Relaxed surfaces of CdBi2Ir11Sn12NiPt (P3m1)

Miller indices refer to the conventional cell with roughly a = 4.0 Å, c = 40.3 Å. A slab's termination, or an adsorbate's site, needn't be the most stable one. Unless it was free, the lattice is the bulk crystal's, which may come from another functional.

A (0001) slab (4 Bi, 2 Cd, 22 Ir, 2 Ni, 2 Pt and 24 Sn atoms), relaxed in r2SCAN with the first 46 atoms held:
56
Lattice="4.0271 0 0 0 6.9752 0 0 0 54.7639" pbc="T T F"
Sn 2.014 1.163 12.207
Sn 0 4.65 12.207
Ir 0 0 13.586
Ir 2.014 3.488 13.586
Sn 0 2.325 14.97
Sn 2.014 5.813 14.97
Ir 0 0 16.356
Ir 2.014 3.488 16.356
Sn 2.014 1.163 17.755
Sn 0 4.65 17.755
Ir 0 0 19.154
Ir 2.014 3.488 19.154
Sn 0 2.325 20.501
Sn 2.014 5.813 20.501
Ni 0 0 21.79
Ni 2.014 3.488 21.79
Sn 2.014 1.163 23.07
Sn 0 4.65 23.07
Ir 0 0 24.426
Ir 2.014 3.488 24.426
Sn 0 2.325 25.819
Sn 2.014 5.813 25.819
Ir 0 0 27.225
Ir 2.014 3.488 27.225
Sn 2.014 1.163 28.607
Sn 0 4.65 28.607
Ir 0 0 30.008
Ir 2.014 3.488 30.008
Sn 0 2.325 31.355
Sn 2.014 5.813 31.355
Pt 0 0 32.816
Pt 2.014 3.488 32.816
Sn 2.014 1.163 34.282
Sn 0 4.65 34.282
Ir 0 0 35.624
Ir 2.014 3.488 35.624
Sn 0 2.325 37.027
Sn 2.014 5.813 37.027
Ir 0 0 38.409
Ir 2.014 3.488 38.409
Sn 2.014 1.163 39.804
Sn 0 4.65 39.804
Ir 0 0 41.179
Ir 2.014 3.488 41.179
Sn 0 2.325 42.561
Sn 2.014 5.813 42.561
Cd 0 0.153 7.116
Bi 0 2.315 9.31
Bi 2.014 5.82 9.315
Ir 0 0 10.832
Ir 2.014 3.484 10.79
Ir 2.014 3.486 43.933
Ir 0 0.004 43.975
Bi 2.014 1.172 45.457
Bi 0 4.643 45.45
Cd 2.014 3.337 47.642

A (10-11) slab (8 Bi, 4 Cd, 44 Ir, 4 Ni, 4 Pt and 48 Sn atoms), relaxed in r2SCAN with the first 55 atoms held:
112
Lattice="4.0271 0 0 2.0136 40.4545 0 0 0 29.8172" pbc="T T F"
Sn 2.014 15.272 11.641
Ir 4.027 2.951 11.742
Sn 4.027 29.277 11.686
Ir 4.027 5.723 11.982
Sn 2.014 20.788 12.118
Ir 4.027 8.482 12.221
Sn 4.027 34.791 12.163
Ir 4.027 11.27 12.462
Sn 2.014 26.442 12.608
Ni 4.027 13.896 12.689
Bi 2.014 1.382 12.773
Ir 4.027 16.523 12.916
Sn 2.014 31.944 13.084
Ir 4.027 19.311 13.158
Sn 2.014 7.001 13.259
Ir 4.027 22.084 13.398
Pt 4.027 24.882 13.64
Bi 2.014 37.554 13.569
Sn 2.014 12.512 13.736
Ir 4.027 27.679 13.882
Ir 4.027 30.453 14.122
Sn 4.027 4.148 14.179
Sn 2.014 17.81 14.195
Ir 4.027 33.213 14.361
Ir 4.027 35.984 14.6
Sn 4.027 9.676 14.658
Sn 2.014 23.326 14.672
Cd 4.027 39.544 14.908
Sn 4.027 14.971 15.116
Ir 2.014 2.65 15.216
Sn 2.014 28.977 15.161
Ir 2.014 5.422 15.456
Sn 4.027 20.487 15.593
Sn 2.014 34.49 15.638
Ir 2.014 8.182 15.695
Ir 2.014 10.97 15.936
Sn 4.027 26.141 16.082
Bi 4.027 1.082 16.248
Ni 2.014 13.595 16.164
Ir 2.014 16.222 16.391
Ir 2.014 19.01 16.632
Sn 4.027 31.643 16.558
Sn 4.027 6.701 16.734
Ir 2.014 21.783 16.872
Bi 4.027 37.253 17.044
Pt 2.014 24.581 17.114
Sn 4.027 12.212 17.211
Ir 2.014 27.379 17.356
Ir 2.014 30.152 17.596
Sn 2.014 3.848 17.654
Sn 4.027 17.51 17.669
Ir 2.014 32.912 17.835
Sn 2.014 9.375 18.132
Sn 4.027 23.025 18.146
Ir 2.014 35.684 18.075
Sn 4.026 4.466 7.697
Sn 4.027 10.177 8.023
Cd 4.027 39.532 8.298
Ir 2.013 2.987 8.459
Ir 2.013 5.958 8.495
Sn 4.027 15.485 8.483
Ir 2.013 8.623 8.711
Ir 2.013 11.559 9.002
Sn 4.027 21.031 8.956
Ni 2.013 14.106 9.295
Bi 4.027 36.5 9.269
Sn 4.027 26.709 9.355
Bi 4.026 1.407 9.473
Ir 2.013 16.816 9.477
Ir 2.013 19.525 9.73
Sn 4.027 7.243 9.792
Sn 4.027 32.208 9.918
Ir 2.013 22.396 9.964
Pt 2.014 25.133 10.21
Sn 4.027 12.767 10.273
Ir 2.014 27.998 10.441
Cd 2.014 38.996 10.591
Sn 2.014 4.426 10.689
Sn 4.027 18.094 10.746
Ir 2.014 30.699 10.684
Ir 2.014 33.588 10.89
Sn 2.014 9.931 11.104
Ir 2.013 36.346 11.063
Sn 4.027 23.621 11.202
Sn 2.013 14.691 18.569
Sn 4.027 28.706 18.721
Ir 4.028 2.265 18.765
Sn 2.014 20.214 19.047
Ir 4.027 5.012 19.098
Ir 4.027 7.92 19.124
Sn 4.027 34.186 19.089
Ir 4.027 10.642 19.375
Cd 2.013 40.166 19.445
Ni 4.027 13.352 19.553
Sn 2.014 25.864 19.558
Ir 4.027 15.901 19.822
Sn 2.014 6.476 19.966
Sn 2.014 31.385 20.03
Ir 4.027 18.792 20.063
Ir 4.027 21.491 20.312
Bi 2.014 37.322 20.324
Sn 2.013 11.979 20.366
Bi 2.015 2.898 20.533
Pt 4.027 24.353 20.553
Sn 2.013 17.272 20.81
Ir 4.027 27.079 20.827
Ir 4.027 29.999 21.102
Ir 4.027 35.66 21.241
Ir 4.027 32.674 21.306
Sn 2.013 22.776 21.406
Sn 2.014 28.457 21.819
Sn 2.014 34.202 22.036

A (10-10) slab (8 Bi, 4 Cd, 44 Ir, 4 Ni, 4 Pt and 48 Sn atoms), relaxed in r2SCAN with the first 42 atoms held:
112
Lattice="4.0271 0 0 0 40.3039 0 0 0 27.2479" pbc="T T F"
Ir 0 3.566 11.88
Ir 0 6.348 11.88
Ir 0 9.118 11.88
Ir 0 11.916 11.88
Ni 0 14.552 11.88
Ir 0 17.188 11.88
Ir 0 19.987 11.88
Ir 0 22.77 11.88
Pt 0 25.578 11.88
Ir 0 28.386 11.88
Ir 0 31.17 11.88
Ir 0 33.941 11.88
Ir 0 36.722 11.88
Cd 0 40.296 11.88
Bi 2.014 2.092 13.043
Sn 2.014 7.732 13.043
Sn 2.014 13.263 13.043
Sn 2.014 18.581 13.043
Sn 2.014 24.117 13.043
Sn 2.014 29.789 13.043
Sn 2.014 35.323 13.043
Sn 0 4.969 14.205
Sn 0 10.517 14.205
Sn 0 15.832 14.205
Sn 0 21.369 14.205
Sn 0 27.043 14.205
Sn 0 32.566 14.205
Bi 0 38.197 14.205
Ir 2.014 3.566 15.368
Ir 2.014 6.348 15.368
Ir 2.014 9.118 15.368
Ir 2.014 11.916 15.368
Ni 2.014 14.552 15.368
Ir 2.014 17.188 15.368
Ir 2.014 19.987 15.368
Ir 2.014 22.77 15.368
Pt 2.014 25.578 15.368
Ir 2.014 28.386 15.368
Ir 2.014 31.17 15.368
Ir 2.014 33.941 15.368
Ir 2.014 36.722 15.368
Cd 2.014 40.296 15.368
Bi 0 38.242 7.141
Cd 2.014 0.656 7.432
Sn 0 27.058 7.433
Sn 0 15.778 7.545
Sn 0 21.355 7.51
Sn 0 32.634 7.538
Sn 0 4.78 7.564
Sn 0 10.442 7.561
Ir 2.014 36.807 8.29
Ir 2.014 3.305 8.392
Ir 2.014 6.275 8.362
Ir 2.014 8.96 8.39
Ir 2.014 11.905 8.411
Ir 2.014 17.194 8.416
Ir 2.014 19.907 8.399
Ir 2.014 22.813 8.396
Pt 2.014 25.556 8.422
Ir 2.014 28.45 8.398
Ir 2.014 31.166 8.394
Ir 2.014 34.124 8.376
Ni 2.014 14.474 8.486
Bi 0 1.937 9.644
Sn 0 7.658 9.564
Sn 0 13.226 9.571
Sn 0 18.582 9.575
Sn 0 24.123 9.557
Sn 0 29.813 9.563
Sn 0 35.426 9.561
Sn 2.014 21.366 10.645
Sn 2.014 32.605 10.635
Bi 2.014 38.172 10.619
Sn 2.014 4.919 10.653
Sn 2.014 10.472 10.654
Sn 2.014 15.862 10.712
Sn 2.014 27.08 10.675
Sn 0 13.219 16.538
Bi 0 2.116 16.628
Sn 0 7.69 16.608
Sn 0 18.594 16.599
Sn 0 24.102 16.571
Sn 0 29.825 16.603
Sn 0 35.372 16.598
Bi 2.014 38.351 17.604
Sn 2.014 4.864 17.685
Sn 2.014 10.477 17.676
Sn 2.014 15.846 17.671
Sn 2.014 21.386 17.678
Sn 2.014 27.067 17.694
Sn 2.014 32.633 17.688
Ir 0 9.125 18.85
Ir 0 11.85 18.825
Ni 0 14.579 18.764
Ir 0 17.143 18.843
Pt 0 25.651 18.825
Ir 0 6.167 18.869
Ir 0 20.069 18.854
Ir 0 22.768 18.854
Ir 0 28.397 18.851
Ir 0 31.322 18.858
Ir 0 34.012 18.889
Ir 0 36.984 18.858
Ir 0 3.483 18.955
Sn 2.014 7.659 19.702
Sn 2.014 13.27 19.691
Sn 2.014 18.603 19.714
Sn 2.014 29.855 19.72
Sn 2.014 35.509 19.686
Sn 2.014 24.152 19.826
Cd 0 39.633 19.815
Bi 2.014 2.049 20.105

A (0001) slab (2 Bi, 1 Cd, 11 Ir, 1 Ni, 1 Pt and 12 Sn atoms), relaxed in r2SCAN with the first 22 atoms held:
28
Lattice="4.0271 0 0 -2.0136 3.4876 0 0 0 52.6653" pbc="T T F"
Sn 2.014 1.163 12.207
Ir 0 0 13.586
Sn 0 2.325 14.97
Ir 0 0 16.356
Sn 2.014 1.163 17.755
Ir 0 0 19.154
Sn 0 2.325 20.501
Ni 0 0 21.79
Sn 2.014 1.163 23.07
Ir 0 0 24.426
Sn 0 2.325 25.819
Ir 0 0 27.225
Sn 2.014 1.163 28.607
Ir 0 0 30.008
Sn 0 2.325 31.355
Pt 0 0 32.816
Sn 2.014 1.163 34.282
Ir 0 0 35.624
Sn 0 2.325 37.027
Ir 0 0 38.409
Sn 2.014 1.163 39.804
Ir 0 0 41.179
Cd 0 0 6.891
Bi 0 2.325 9.317
Ir 0 0 10.804
Sn 0 2.325 42.576
Ir 0 0 43.988
Bi 2.014 1.163 45.497

A (10-12) slab (8 Bi, 4 Cd, 44 Ir, 4 Ni, 4 Pt and 48 Sn atoms), relaxed in r2SCAN with the first 76 atoms held:
112
Lattice="4.0271 0 0 0 40.903 0 0 0 32.237" pbc="T T F"
Ir 0 2.324 11.573
Sn 2.014 9.371 11.613
Sn 0 17.516 11.842
Pt 2.014 24.609 11.89
Sn 0 31.693 11.936
Ir 0 5.066 12.047
Ir 2.014 27.376 12.369
Bi 2.014 0.673 12.467
Ir 0 7.795 12.52
Sn 2.014 14.608 12.519
Sn 0 22.971 12.786
Ir 2.014 30.119 12.844
Bi 0 37.241 12.896
Ir 0 10.552 12.997
Ir 2.014 32.849 13.316
Sn 2.014 6.231 13.429
Ni 0 13.149 13.446
Sn 2.014 20.064 13.463
Sn 0 28.56 13.754
Ir 2.014 35.59 13.79
Ir 0 15.747 13.896
Sn 0 3.31 14.103
Sn 2.014 11.681 14.372
Ir 0 18.504 14.373
Sn 2.014 25.656 14.431
Cd 2.014 39.111 14.4
Sn 0 34.013 14.697
Ir 0 21.247 14.848
Ir 2.014 1.729 15.009
Sn 0 8.777 15.049
Sn 2.014 16.921 15.279
Pt 0 24.014 15.327
Sn 2.014 31.098 15.373
Ir 2.014 4.471 15.484
Ir 0 26.781 15.805
Bi 0 0.078 15.903
Ir 2.014 7.2 15.956
Sn 0 14.014 15.956
Sn 2.014 22.376 16.223
Ir 0 29.524 16.28
Bi 2.014 36.647 16.333
Ir 2.014 9.957 16.433
Ir 0 32.254 16.753
Sn 0 5.636 16.865
Ni 2.014 12.554 16.883
Sn 0 19.47 16.9
Sn 2.014 27.965 17.19
Ir 0 34.995 17.227
Ir 2.014 15.152 17.332
Sn 2.014 2.715 17.54
Sn 0 11.087 17.809
Ir 2.014 17.91 17.81
Cd 0 38.516 17.836
Sn 0 25.061 17.867
Sn 2.014 33.418 18.134
Ir 2.014 20.652 18.284
Ir 0 1.134 18.446
Sn 2.014 8.182 18.486
Sn 0 16.326 18.715
Pt 2.014 23.419 18.763
Sn 0 30.503 18.809
Ir 0 3.876 18.92
Ir 2.014 26.186 19.242
Bi 2.014 40.387 19.34
Ir 0 6.605 19.393
Sn 2.014 13.419 19.392
Sn 0 21.782 19.66
Ir 2.014 28.93 19.717
Bi 0 36.052 19.77
Ir 0 9.362 19.87
Ir 2.014 31.659 20.189
Sn 2.014 5.041 20.302
Ni 0 11.959 20.319
Sn 2.014 18.875 20.336
Sn 0 27.37 20.627
Ir 2.014 34.4 20.664
Sn 0 4.207 7.698
Ir 2.014 2.671 8.372
Sn 0 9.854 8.524
Ir 2.014 5.625 8.618
Bi 0 0.96 9.108
Ir 2.014 8.264 9.098
Sn 0 15.106 9.383
Ir 2.014 11.146 9.606
Sn 0 6.781 10.007
Ni 2.014 13.66 10.083
Sn 0 20.6 10.329
Ir 2.014 16.338 10.497
Sn 2.014 3.9 10.679
Cd 0 39.453 10.867
Sn 0 12.253 10.954
Ir 2.014 19.032 10.97
Sn 0 26.227 11.159
Ir 2.014 21.871 11.455
Ir 0 14.517 20.726
Sn 2.014 10.547 21.008
Ir 0 17.375 21.217
Sn 2.014 24.471 21.3
Cd 2.014 38.174 21.37
Sn 0 32.827 21.562
Ir 0 20.057 21.68
Sn 2.014 15.795 21.832
Pt 0 22.886 22.167
Sn 2.014 29.946 22.235
Ir 0 25.593 22.634
Sn 2.014 21.239 22.887
Ir 0 28.453 23.133
Bi 2.014 35.761 23.129
Ir 0 31.096 23.622
Sn 2.014 26.871 23.741
Ir 0 34.051 23.871
Sn 2.014 32.515 24.543

A (01-11) slab (8 Bi, 4 Cd, 44 Ir, 4 Ni, 4 Pt and 48 Sn atoms), relaxed in r2SCAN with the first 59 atoms held:
112
Lattice="4.0271 0 0 -2.0136 40.4545 0 0 0 30.313" pbc="T T F"
Cd 2.014 0.293 11.682
Sn 0 13.615 11.696
Sn 2.014 27.444 11.666
Ir 0 37.187 11.99
Sn 0 8.104 12.173
Sn 2.014 21.79 12.155
Ir 0 34.416 12.23
Ir 0 31.656 12.469
Sn 2.014 16.274 12.633
Bi 0 2.485 12.659
Ir 0 28.882 12.709
Pt 0 26.084 12.951
Sn 2.014 10.979 13.091
Ir 0 23.287 13.193
Sn 2.014 35.893 13.269
Ir 0 20.514 13.433
Sn 2.014 5.451 13.569
Ir 0 17.725 13.674
Sn 2.014 30.38 13.746
Ni 0 15.099 13.901
Ir 0 12.473 14.129
Sn 2.014 24.729 14.235
Bi 0 38.857 14.179
Ir 0 9.685 14.37
Ir 0 6.926 14.609
Sn 2.014 19.213 14.712
Sn 0 33.247 14.665
Ir 0 4.154 14.848
Sn 0 27.745 15.141
Cd 0 0.593 15.157
Sn 2.014 13.916 15.171
Ir 2.014 37.488 15.465
Sn 2.014 8.405 15.647
Sn 0 22.091 15.63
Ir 2.014 34.716 15.704
Ir 2.014 31.956 15.943
Bi 2.014 2.785 16.134
Sn 0 16.574 16.107
Ir 2.014 29.183 16.183
Pt 2.014 26.385 16.425
Sn 0 11.279 16.566
Ir 2.014 23.587 16.667
Sn 0 36.194 16.743
Ir 2.014 20.814 16.907
Sn 0 5.752 17.044
Ir 2.014 18.026 17.149
Sn 0 30.68 17.221
Ni 2.014 15.399 17.376
Ir 2.014 12.774 17.603
Sn 0 25.03 17.71
Bi 2.014 39.157 17.654
Ir 2.014 9.986 17.844
Ir 2.014 7.226 18.083
Sn 2.014 33.548 18.139
Sn 0 19.514 18.187
Ir 2.014 4.454 18.323
Cd 2.014 0.894 18.631
Sn 0 14.216 18.645
Sn 2.014 28.045 18.615
Bi 0 37.712 7.048
Sn 0 32.666 7.977
Sn 0 27.153 8.407
Ir 2.014 36.878 8.503
Ir 2.014 34.203 8.736
Sn 0 21.493 8.998
Ir 2.014 31.297 8.992
Ir 2.014 28.606 9.266
Sn 0 15.968 9.462
Pt 2.014 25.747 9.527
Ir 2.014 23.011 9.759
Sn 0 35.571 9.833
Sn 0 10.689 9.942
Ir 2.014 20.144 10.018
Ir 2.014 17.438 10.234
Sn 0 30.083 10.284
Sn 0 5.14 10.384
Ni 2.014 14.752 10.508
Bi 2.014 38.585 10.622
Ir 2.014 12.196 10.696
Sn 0 24.43 10.766
Ir 2.014 9.31 10.924
Ir 2.014 6.628 11.148
Sn 2.014 32.931 11.112
Sn 0 18.906 11.267
Ir 2.014 3.771 11.398
Ir 0 37.869 18.912
Sn 2.014 22.411 19.079
Sn 0 8.707 19.193
Ir 0 35.013 19.166
Ir 0 32.329 19.386
Sn 2.014 16.891 19.557
Ir 0 29.463 19.616
Bi 0 3.154 19.685
Pt 0 26.732 19.856
Sn 2.014 36.503 19.931
Sn 2.014 11.571 20.017
Ir 0 23.88 20.109
Ir 0 21.185 20.327
Sn 2.014 30.967 20.397
Sn 2.014 6.038 20.496
Ir 0 18.297 20.582
Ni 0 15.744 20.757
Ir 0 13.044 21.045
Sn 2.014 25.33 20.973
Ir 0 10.348 21.302
Sn 2.014 19.819 21.324
Ir 0 7.44 21.585
Sn 2.014 14.523 21.797
Ir 0 4.84 21.922
Sn 2.014 8.986 22.312
Cd 0 1.896 22.475
Bi 2.014 3.963 23.514

A (01-12) slab (8 Bi, 4 Cd, 44 Ir, 4 Ni, 4 Pt and 48 Sn atoms), relaxed in r2SCAN with the first 80 atoms held:
112
Lattice="4.0271 0 0 0 40.903 0 0 0 33.2177" pbc="T T F"
Sn 2.014 33.081 11.627
Sn 0 24.557 11.922
Sn 0 10.759 11.95
Ir 2.014 17.531 11.958
Ir 0 37.374 12.064
Ni 2.014 14.933 12.408
Ir 0 34.633 12.538
Sn 2.014 27.639 12.569
Sn 0 5.292 12.896
Ir 2.014 12.336 12.857
Sn 0 19.102 12.866
Ir 0 31.903 13.01
Ir 2.014 9.579 13.334
Sn 2.014 36.194 13.448
Sn 2.014 22.047 13.536
Ir 0 29.16 13.485
Ir 2.014 6.85 13.807
Sn 0 13.862 13.773
Pt 0 26.393 13.964
Bi 0 39.224 14.103
Ir 2.014 4.108 14.281
Ir 0 23.626 14.443
Sn 2.014 30.74 14.391
Sn 2.014 16.591 14.481
Sn 0 8.412 14.716
Cd 2.014 0.587 14.891
Ir 0 20.883 14.917
Sn 0 33.675 15.063
Sn 2.014 11.354 15.387
Ir 0 18.126 15.395
Sn 2.014 25.152 15.359
Ir 2.014 37.969 15.5
Bi 0 2.854 15.678
Ni 0 15.528 15.844
Sn 0 28.233 16.005
Ir 2.014 35.228 15.974
Sn 2.014 5.887 16.333
Ir 0 12.931 16.294
Sn 2.014 19.697 16.303
Ir 2.014 32.498 16.447
Ir 0 10.174 16.771
Ir 2.014 29.755 16.922
Sn 0 36.788 16.884
Sn 0 22.642 16.973
Ir 0 7.445 17.243
Sn 2.014 14.457 17.21
Pt 2.014 26.988 17.4
Bi 2.014 39.818 17.54
Ir 0 4.703 17.718
Sn 0 31.335 17.828
Sn 0 17.186 17.917
Ir 2.014 24.221 17.879
Sn 2.014 9.006 18.153
Cd 0 1.182 18.327
Ir 2.014 21.478 18.354
Sn 2.014 34.27 18.5
Sn 0 11.949 18.823
Ir 2.014 18.72 18.831
Sn 0 25.747 18.795
Ir 0 38.563 18.937
Bi 2.014 3.449 19.115
Ni 2.014 16.123 19.281
Sn 2.014 28.828 19.442
Ir 0 35.823 19.411
Ir 2.014 13.526 19.73
Sn 0 20.291 19.739
Sn 0 6.482 19.77
Ir 0 33.093 19.883
Ir 2.014 10.768 20.207
Sn 2.014 37.383 20.321
Sn 2.014 23.236 20.409
Ir 0 30.35 20.358
Sn 0 15.052 20.646
Ir 2.014 8.039 20.68
Pt 0 27.583 20.837
Ir 2.014 5.298 21.154
Ir 0 24.816 21.316
Sn 2.014 31.93 21.264
Sn 2.014 17.78 21.354
Sn 0 9.601 21.589
Bi 0 37.817 7.718
Sn 0 32.556 8.494
Ir 2.014 34.143 9.15
Ir 2.014 37.125 9.268
Sn 0 27.082 9.35
Ir 2.014 31.286 9.613
Ir 2.014 28.607 10.082
Sn 0 35.545 10.071
Sn 0 21.489 10.403
Pt 2.014 25.772 10.578
Ir 2.014 23.063 11.04
Sn 0 30.149 10.976
Bi 2.014 39.081 11.07
Sn 0 16.019 11.294
Ir 2.014 20.232 11.535
Ir 0 22.13 21.746
Sn 2.014 26.313 22.069
Sn 2.014 12.554 22.218
Ir 0 19.281 22.231
Bi 0 4.063 22.577
Ni 0 16.749 22.629
Sn 2.014 20.851 22.855
Sn 2.014 7.091 23.126
Ir 0 14.094 23.141
Ir 0 11.425 23.563
Sn 2.014 15.626 23.776
Ir 0 8.639 24.285
Cd 2.014 2.175 24.456
Ir 0 5.972 24.636
Sn 2.014 10.276 24.767
Cd 0 3.702 25.997
Bi 2.014 7.106 26.186
